Relaxed surfaces of NiTe (P4/nmm)

Miller indices refer to the conventional cell with roughly a = 3.8 Å, c = 6.0 Å. A slab's termination, or an adsorbate's site, needn't be the most stable one. Unless it was free, the lattice is the bulk crystal's, which may come from another functional.

A (001) slab (4 Ni and 4 Te atoms), relaxed in r2SCAN+rVV10:
8
Lattice="3.7025 0 0 0 3.7025 0 0 0 23.6879" pbc="T T F"
Te 2.777 2.777 7.15
Ni 2.777 0.926 8.838
Ni 0.926 2.777 8.838
Te 0.926 0.926 10.538
Te 2.777 2.777 13.15
Ni 2.777 0.926 14.85
Ni 0.926 2.777 14.85
Te 0.926 0.926 16.538
